Relaxed point defects in NaAsK2 (Cmcm)

Each is one defect in a periodic cell, named by the atoms that it adds and removes. Nearby atoms may have rearranged, and its site needn't be the most stable one. Unless it was free, the lattice is the bulk crystal's, which may come from another functional.

One As vacancy (As23K48Na24, charge +2, atomic moments summing to 0.3 μB), relaxed in r2SCAN:
95
Lattice="10.1127 -8.763 0 10.1127 8.763 0 0 0 18.5202" pbc="T T T"
K 8.321 -3.031 1.516
K 11.918 -3.027 1.516
As 5.065 -2.052 1.532
As 15.17 -2.049 1.525
K 3.61 0.949 1.535
K 16.619 0.949 1.538
K 6.845 1.158 1.515
K 13.383 1.164 1.528
As 10.113 2.344 1.517
K 8.429 5.494 1.537
K 11.807 5.499 1.53
Na 10.086 -0.007 3.077
Na 15.197 4.345 3.073
Na 5.03 4.354 3.066
Na 10.114 8.732 3.118
As 10.11 -2.46 4.515
K 6.712 -1.155 4.64
K 13.5 -1.157 4.641
As 5.007 1.98 4.589
As 15.218 1.977 4.601
K 8.417 3.21 4.625
K 11.807 3.205 4.621
As 10.113 6.401 4.609
K 3.365 -1.187 4.669
K 16.856 -1.186 4.657
K 8.317 -5.433 4.93
K 11.901 -5.439 4.925
Na 10.116 -0.106 6.133
Na 5.122 4.332 6.167
Na 15.106 4.325 6.184
Na 10.11 8.733 6.221
As 10.106 2.309 7.634
As 10.107 -6.397 7.726
As 5.059 -2.059 7.701
As 15.154 -2.06 7.701
K 6.742 1.104 7.718
K 13.472 1.105 7.717
K 8.415 5.494 7.739
K 11.796 5.49 7.736
K 8.398 -3.211 7.802
K 11.809 -3.22 7.803
K 3.378 1.077 7.754
K 16.84 1.074 7.751
Na 10.107 0.001 9.242
Na 5.049 4.344 9.245
Na 10.102 -8.747 9.279
Na 15.175 4.353 9.253
K 8.413 -5.551 10.791
K 11.802 -5.552 10.803
As 10.107 -2.357 10.792
K 3.366 -1.187 10.783
K 16.851 -1.185 10.786
K 6.722 -1.141 10.794
K 13.492 -1.147 10.784
As 5.058 1.983 10.789
As 15.162 1.984 10.785
K 8.413 3.217 10.779
K 11.803 3.217 10.782
As 10.109 6.378 10.774
Na 10.106 0.015 12.32
Na 5.047 4.351 12.319
Na 15.18 4.353 12.319
Na 10.104 8.731 12.325
As 10.112 -6.411 13.841
K 8.41 -3.217 13.777
K 11.815 -3.218 13.781
K 3.38 1.073 13.827
K 13.486 1.118 13.846
K 16.848 1.075 13.833
K 8.421 5.498 13.835
K 11.804 5.499 13.835
As 5.058 -2.055 13.873
As 15.166 -2.054 13.869
K 6.748 1.114 13.858
As 10.115 2.329 13.933
Na 10.142 -0.094 15.416
Na 5.133 4.343 15.399
Na 15.088 4.342 15.401
Na 10.111 8.749 15.386
K 8.323 -5.445 16.638
K 11.912 -5.447 16.638
K 3.37 -1.184 16.931
K 13.52 -1.151 16.923
K 16.866 -1.186 16.931
K 6.72 -1.147 16.917
As 10.123 -2.46 17.031
As 5.012 1.988 16.98
As 15.221 1.986 16.975
K 8.428 3.217 16.951
K 11.81 3.221 16.95
As 10.117 6.406 16.971
Na 10.139 -0.008 18.47
Na 5.032 4.361 18.496
Na 15.193 4.358 18.499
Na 10.116 8.719 18.488

Na in place of one As atom (As23K48Na25, charge +2), relaxed in r2SCAN:
96
Lattice="10.1127 -8.763 0 10.1127 8.763 0 0 0 18.5202" pbc="T T T"
Na 5.102 -4.396 0.005
Na 15.122 -4.394 0.004
Na 10.118 -5.701 1.444
As 4.978 -2.023 1.535
As 15.243 -2.027 1.54
K 3.588 0.984 1.536
K 16.633 0.985 1.536
K 6.817 1.222 1.541
K 13.405 1.219 1.544
As 10.11 2.348 1.543
K 8.423 5.482 1.543
K 11.793 5.481 1.537
K 8.218 -2.744 1.559
K 12.003 -2.734 1.557
Na 5.106 -4.368 3.097
Na 15.114 -4.377 3.096
Na 10.107 0.039 3.132
Na 10.112 8.728 3.136
As 10.111 -2.475 4.488
K 16.879 -1.182 4.65
As 5.021 1.998 4.611
As 15.195 2.004 4.611
K 8.412 3.233 4.64
K 11.799 3.228 4.643
As 10.111 6.389 4.624
K 3.338 -1.181 4.651
K 6.685 -1.114 4.701
K 13.533 -1.112 4.703
K 8.294 -5.443 4.989
K 11.916 -5.445 4.991
Na 10.108 -0.132 6.158
Na 5.134 4.331 6.2
Na 15.087 4.342 6.194
Na 10.112 8.729 6.225
As 10.106 2.288 7.641
As 5.068 -2.056 7.713
As 15.15 -2.059 7.714
K 6.755 1.114 7.733
K 13.467 1.114 7.736
K 8.421 5.486 7.741
K 11.799 5.484 7.741
As 10.108 -6.428 7.767
K 8.407 -3.224 7.825
K 11.814 -3.224 7.828
K 3.384 1.063 7.765
K 16.836 1.059 7.769
Na 10.107 -0.009 9.269
Na 5.049 4.347 9.27
Na 15.176 4.347 9.267
Na 10.112 8.719 9.288
K 8.42 -5.576 10.789
K 11.804 -5.576 10.789
As 10.113 -2.377 10.792
K 3.363 -1.211 10.792
K 16.862 -1.211 10.797
K 6.726 -1.149 10.797
K 13.498 -1.149 10.798
As 5.067 1.978 10.797
As 15.16 1.978 10.797
K 8.417 3.199 10.801
K 11.808 3.197 10.803
As 10.114 6.336 10.8
Na 10.115 -0.013 12.329
Na 5.048 4.34 12.341
Na 15.177 4.34 12.34
Na 10.113 8.706 12.336
K 8.407 -3.232 13.743
As 10.113 -6.431 13.827
K 11.821 -3.233 13.751
K 3.393 1.054 13.817
K 16.836 1.055 13.82
As 5.078 -2.06 13.883
As 15.148 -2.059 13.883
K 6.757 1.108 13.874
K 13.47 1.108 13.877
K 8.426 5.481 13.858
K 11.805 5.48 13.861
As 10.114 2.258 13.982
Na 10.114 -0.19 15.449
Na 5.154 4.345 15.415
Na 15.076 4.342 15.417
Na 10.114 8.737 15.394
K 8.285 -5.446 16.576
K 11.941 -5.444 16.573
K 3.343 -1.185 16.94
K 16.881 -1.186 16.943
K 6.686 -1.131 16.914
K 13.538 -1.129 16.913
As 10.114 6.367 16.947
As 5.032 1.996 16.982
As 15.197 1.994 16.985
K 8.425 3.218 16.96
K 11.804 3.217 16.956
As 10.113 -2.512 17.156
Na 10.112 0.034 18.475
Na 10.113 8.657 18.495

One As vacancy (As23K48Na24, charge +3), relaxed in r2SCAN:
95
Lattice="10.1127 -8.763 0 10.1127 8.763 0 0 0 18.5202" pbc="T T T"
Na 5.098 -4.413 0.009
Na 5.03 4.344 0.008
K 8.311 -2.981 1.54
K 11.925 -2.992 1.538
As 5.042 -2.053 1.544
As 15.186 -2.055 1.539
K 3.651 0.939 1.542
K 16.589 0.935 1.541
K 6.864 1.161 1.538
K 13.381 1.166 1.543
As 10.119 2.352 1.545
K 8.418 5.485 1.54
K 11.815 5.479 1.54
Na 5.101 -4.405 3.097
Na 15.135 -4.399 3.1
Na 10.14 -0.005 3.102
Na 10.108 8.68 3.138
As 10.112 -2.467 4.537
As 4.986 1.976 4.593
As 15.242 1.981 4.601
K 8.402 3.211 4.624
K 11.813 3.208 4.619
As 10.11 6.403 4.611
K 3.376 -1.177 4.678
K 6.725 -1.16 4.663
K 13.507 -1.158 4.667
K 16.846 -1.182 4.681
K 8.301 -5.398 5.014
K 11.913 -5.409 5
Na 10.112 -0.114 6.157
Na 5.111 4.306 6.206
Na 15.087 4.329 6.198
Na 10.112 8.737 6.248
As 10.111 2.335 7.627
As 5.062 -2.056 7.706
As 15.161 -2.064 7.706
K 6.742 1.103 7.727
K 13.488 1.1 7.727
As 10.115 -6.419 7.771
K 8.398 -3.191 7.848
K 11.819 -3.193 7.846
K 3.38 1.076 7.779
K 16.849 1.078 7.781
K 8.403 5.486 7.762
K 11.814 5.488 7.764
Na 10.108 0.035 9.258
Na 5.046 4.358 9.282
Na 15.184 4.359 9.277
Na 10.111 8.727 9.293
K 8.413 -5.564 10.802
K 11.817 -5.557 10.801
As 10.114 -2.326 10.8
K 3.378 -1.19 10.801
K 16.858 -1.187 10.802
K 6.727 -1.123 10.803
K 13.507 -1.123 10.802
As 5.076 1.989 10.805
As 15.158 1.99 10.804
K 8.406 3.228 10.8
K 11.825 3.226 10.801
As 10.117 6.348 10.803
Na 10.113 0.047 12.326
Na 15.183 4.354 12.35
Na 10.124 8.734 12.308
Na 5.05 4.353 12.351
As 10.118 -6.415 13.833
K 8.406 -3.188 13.753
K 11.826 -3.182 13.752
K 3.385 1.084 13.829
K 16.852 1.082 13.823
K 8.412 5.491 13.835
K 11.82 5.49 13.84
As 15.165 -2.052 13.9
As 5.066 -2.049 13.896
K 6.743 1.11 13.881
K 13.491 1.108 13.877
As 10.113 2.335 13.977
Na 10.107 8.732 15.342
Na 10.112 -0.123 15.433
Na 5.139 4.345 15.429
Na 15.099 4.356 15.431
K 8.313 -5.395 16.587
K 11.926 -5.392 16.587
K 3.382 -1.174 16.927
K 6.727 -1.152 16.94
K 13.511 -1.151 16.934
K 16.856 -1.172 16.93
As 4.99 1.981 17.002
As 15.246 1.987 17.002
K 8.411 3.214 16.98
K 11.822 3.213 16.98
As 10.114 6.411 16.999
As 10.122 -2.462 17.068
Na 10.143 8.718 18.436
Na 10.136 0.013 18.485

One As vacancy (As23K48Na24, charge +1), relaxed in r2SCAN:
95
Lattice="10.1127 -8.763 0 10.1127 8.763 0 0 0 18.5202" pbc="T T T"
Na 5.043 4.361 0.004
Na 10.113 8.74 0.013
K 8.339 -3.073 1.543
K 11.888 -3.069 1.543
As 5.079 -2.04 1.545
As 15.147 -2.04 1.544
K 3.568 0.981 1.544
K 16.657 0.981 1.545
K 6.836 1.16 1.541
K 13.389 1.159 1.545
As 10.111 2.358 1.546
K 8.426 5.527 1.545
K 11.8 5.527 1.544
Na 10.086 0.004 3.103
Na 5.046 4.365 3.088
Na 15.184 4.356 3.081
Na 10.111 8.743 3.088
As 10.112 -2.431 4.563
K 3.347 -1.168 4.65
As 5.038 2.001 4.624
As 15.183 1.997 4.624
K 8.427 3.228 4.639
K 11.791 3.226 4.639
As 10.113 6.384 4.643
K 6.716 -1.15 4.662
K 16.875 -1.17 4.65
K 13.504 -1.147 4.66
K 8.337 -5.475 4.884
K 11.88 -5.478 4.881
Na 10.113 -0.062 6.161
Na 5.119 4.367 6.183
Na 15.105 4.364 6.178
Na 10.11 8.744 6.186
As 10.11 -6.411 7.743
As 5.061 -2.041 7.72
As 15.159 -2.039 7.725
K 6.748 1.123 7.73
K 13.473 1.124 7.732
As 10.109 2.32 7.684
K 8.425 5.499 7.739
K 11.796 5.5 7.74
K 8.41 -3.23 7.782
K 11.811 -3.23 7.783
K 3.378 1.087 7.755
K 16.844 1.088 7.755
Na 10.104 -0.012 9.265
Na 5.05 4.362 9.267
Na 15.173 4.359 9.261
Na 10.112 8.735 9.266
K 8.424 -5.558 10.804
K 11.799 -5.558 10.805
As 10.113 -2.373 10.803
K 3.369 -1.181 10.803
K 16.855 -1.18 10.804
K 6.73 -1.141 10.804
K 13.492 -1.141 10.802
As 5.06 1.996 10.804
As 15.167 1.995 10.803
K 8.422 3.225 10.804
K 11.802 3.225 10.804
As 10.113 6.374 10.804
Na 10.118 -0.01 12.34
Na 5.052 4.36 12.345
Na 15.176 4.362 12.34
Na 10.114 8.734 12.346
K 8.413 -3.229 13.824
K 11.815 -3.229 13.825
As 10.112 -6.41 13.865
As 5.063 -2.041 13.886
As 15.162 -2.04 13.885
K 3.381 1.089 13.852
K 6.751 1.125 13.876
K 13.476 1.122 13.875
K 16.847 1.087 13.853
As 10.113 2.322 13.923
K 8.428 5.501 13.869
K 11.798 5.501 13.868
Na 10.111 -0.06 15.443
Na 5.117 4.368 15.429
Na 15.102 4.361 15.422
Na 10.114 8.75 15.429
K 8.34 -5.474 16.724
K 11.885 -5.477 16.725
K 6.719 -1.148 16.946
K 13.509 -1.148 16.944
As 10.116 -2.428 17.044
K 3.348 -1.167 16.959
K 16.877 -1.168 16.959
As 5.041 1.999 16.983
As 15.185 1.999 16.984
K 8.431 3.229 16.969
K 11.795 3.228 16.969
As 10.115 6.386 16.966
Na 10.133 0.012 18.497
Na 15.179 4.365 18.518

As in place of one Na atom (As25K48Na23, charge +1, atomic moments summing to 0.5 μB), relaxed in r2SCAN:
96
Lattice="10.1127 -8.763 0 10.1127 8.763 0 0 0 18.5202" pbc="T T T"
Na 5.093 -4.387 0.005
Na 10.115 -0.035 0.018
Na 5.078 4.373 0.014
K 17.131 0.894 1.274
K 8.349 -3.153 1.547
K 11.779 -3.207 1.521
As 15.073 -2.026 1.538
As 10.158 2.39 1.475
As 5.011 -2.023 1.556
K 6.773 1.109 1.564
K 13.637 1.143 1.607
K 3.42 1.172 1.628
K 11.791 5.476 1.684
As 10.081 -6.356 1.776
K 8.267 5.413 1.803
Na 10.098 8.368 2.569
Na 15.065 -4.353 3.118
Na 10.18 0.054 3.086
Na 15.187 4.344 3.07
As 10.072 -2.371 4.57
K 6.712 -1.138 4.642
K 13.453 -1.145 4.642
K 16.823 -1.059 4.625
As 5.06 2.036 4.636
K 8.345 -5.56 4.668
K 11.798 -5.501 4.72
K 3.328 -1.131 4.654
As 15.156 2.022 4.664
K 8.412 3.196 4.693
K 11.8 3.233 4.666
As 10.085 6.39 4.663
Na 10.092 -8.632 5.926
Na 5.038 -4.354 6.164
Na 15.185 -4.356 6.168
Na 10.092 -0.043 6.171
As 10.105 -6.391 7.7
K 8.407 -3.242 7.699
K 11.789 -3.233 7.725
As 5.049 -1.995 7.716
As 15.134 -1.999 7.707
K 6.729 1.134 7.716
K 13.478 1.145 7.69
K 3.361 1.156 7.695
K 16.846 1.156 7.717
As 10.103 2.338 7.696
K 11.781 5.549 7.689
K 8.406 5.567 7.673
Na 10.11 8.715 9.149
Na 5.043 -4.361 9.244
Na 15.178 -4.362 9.242
Na 10.13 -0.017 9.245
K 3.375 -1.087 10.732
K 16.854 -1.086 10.743
K 8.42 3.229 10.697
K 11.819 3.242 10.713
K 8.442 -5.521 10.763
K 11.805 -5.54 10.77
K 6.75 -1.131 10.789
K 13.491 -1.12 10.762
As 5.087 2.033 10.783
As 15.165 2.033 10.783
As 10.11 6.398 10.775
As 10.119 -2.307 10.857
Na 5.103 -4.377 12.329
Na 15.114 -4.376 12.321
Na 0.036 -0.009 12.349
Na 10.127 0.111 12.357
K 8.36 5.482 13.601
K 11.902 5.504 13.634
As 10.145 -6.394 13.818
K 11.812 -3.178 13.805
K 16.899 1.168 13.837
K 8.424 -3.247 13.87
As 4.993 -2.001 13.872
As 15.212 -2.006 13.874
K 3.38 1.105 13.859
K 6.742 1.15 13.856
K 13.533 1.146 13.856
As 10.154 2.469 13.978
Na 5.052 -4.339 15.442
Na 10.077 0.007 15.422
Na 5.185 4.393 15.407
Na 10.034 -8.491 15.723
K 11.962 -5.364 16.724
As 10.073 -2.363 16.946
K 6.66 -1.156 16.932
As 15.251 2.032 16.949
K 8.517 -5.508 16.958
K 13.412 -1.144 16.98
K 16.719 -1.075 16.968
As 5.15 2.041 16.959
K 11.964 3.014 17.001
K 8.4 3.068 17.01
K 3.233 -0.871 17.233
As 9.783 7.492 18.185
As 10.677 -7.781 18.434

One Na vacancy (As24K48Na23, charge -1), relaxed in r2SCAN:
95
Lattice="10.1127 -8.763 0 10.1127 8.763 0 0 0 18.5202" pbc="T T T"
Na 15.148 -4.387 0.004
Na 10.092 -0.001 0
Na 15.148 4.373 0.003
K 8.424 5.461 1.446
As 5.045 -2.019 1.538
As 15.177 -2.017 1.54
K 3.25 1.157 1.477
K 16.976 1.161 1.474
As 10.111 2.34 1.55
K 11.794 5.463 1.454
As 10.115 -6.256 1.555
K 8.432 -3.187 1.562
K 11.786 -3.176 1.566
K 6.696 1.121 1.557
K 13.521 1.112 1.552
Na 10.109 8.566 2.34
Na 5.091 -4.389 3.064
Na 15.134 -4.389 3.066
Na 10.119 0.022 3.121
As 10.117 6.458 4.45
K 3.332 -1.114 4.537
K 16.905 -1.107 4.541
K 8.437 -5.511 4.571
K 11.799 -5.505 4.568
As 5.06 2.028 4.632
As 15.171 2.029 4.629
K 8.427 3.28 4.596
K 11.807 3.281 4.599
As 10.114 -2.325 4.68
K 6.731 -1.116 4.66
K 13.503 -1.115 4.661
Na 10.134 -8.603 5.806
Na 5.056 -4.354 6.149
Na 15.176 -4.354 6.149
Na 10.115 0.043 6.195
As 10.115 -6.429 7.681
K 8.425 -3.284 7.724
K 11.791 -3.275 7.72
As 5.041 -2.013 7.719
As 15.182 -2.013 7.721
K 3.337 1.121 7.69
K 16.883 1.127 7.684
K 6.732 1.172 7.721
K 13.486 1.163 7.725
As 10.112 2.404 7.734
K 8.432 5.591 7.676
K 11.784 5.601 7.673
Na 15.144 -4.387 9.26
Na 10.089 -0.005 9.259
Na 20.206 -0.001 9.261
Na 15.144 4.377 9.259
K 8.434 -5.591 10.847
K 11.785 -5.604 10.85
As 10.113 -2.406 10.789
K 6.73 -1.174 10.801
K 13.487 -1.164 10.797
K 3.337 -1.121 10.83
K 16.883 -1.13 10.838
As 5.042 2.01 10.804
As 15.184 2.009 10.802
K 8.425 3.284 10.797
K 11.791 3.274 10.802
As 10.116 6.426 10.84
Na 10.116 -0.041 12.324
Na 5.055 4.354 12.371
Na 15.176 4.353 12.37
Na 10.144 8.597 12.715
As 10.114 2.326 13.84
K 8.426 -3.28 13.922
K 11.807 -3.282 13.922
As 5.058 -2.03 13.889
As 15.169 -2.03 13.892
K 6.732 1.115 13.861
K 13.504 1.116 13.86
K 8.436 5.511 13.949
K 3.332 1.114 13.983
K 16.904 1.108 13.979
K 11.799 5.505 13.952
As 10.116 -6.46 14.067
Na 10.118 -0.02 15.399
Na 5.094 4.389 15.459
Na 15.138 4.389 15.456
Na 10.116 -8.563 16.181
As 10.112 -2.34 16.969
K 3.251 -1.156 17.044
K 16.973 -1.164 17.043
K 6.695 -1.126 16.962
K 13.522 -1.117 16.968
As 5.048 2.014 16.981
As 15.179 2.014 16.978
K 8.432 3.184 16.957
K 11.785 3.175 16.954
As 10.116 6.258 16.965
K 8.424 -5.46 17.072
K 11.793 -5.463 17.067
